Relaxed structures from a DFT study of gaseous GaI; name: gallium monoiodide

They can include metastable forms and fragments. An ion may have rearranged or come apart. Learned potentials proposed many of the starting structures.

The neutral form of GaI (1 Ga and 1 I atoms, singlet), relaxed in ωB97X-D3(BJ):
2
pbc="F F F"
Ga 1.049 -0.339 -0.633
I -1.049 0.339 0.633

The cation of GaI (1 Ga and 1 I atoms, charge +1, doublet), relaxed in ωB97X-D3(BJ):
2
pbc="F F F"
Ga 1.01 -0.338 -0.596
I -1.01 0.338 0.596

The anion of GaI (1 Ga and 1 I atoms, charge -1, doublet), relaxed in ωB97X-D3(BJ):
2
pbc="F F F"
Ga 1.115 -0.372 -0.698
I -1.115 0.372 0.698
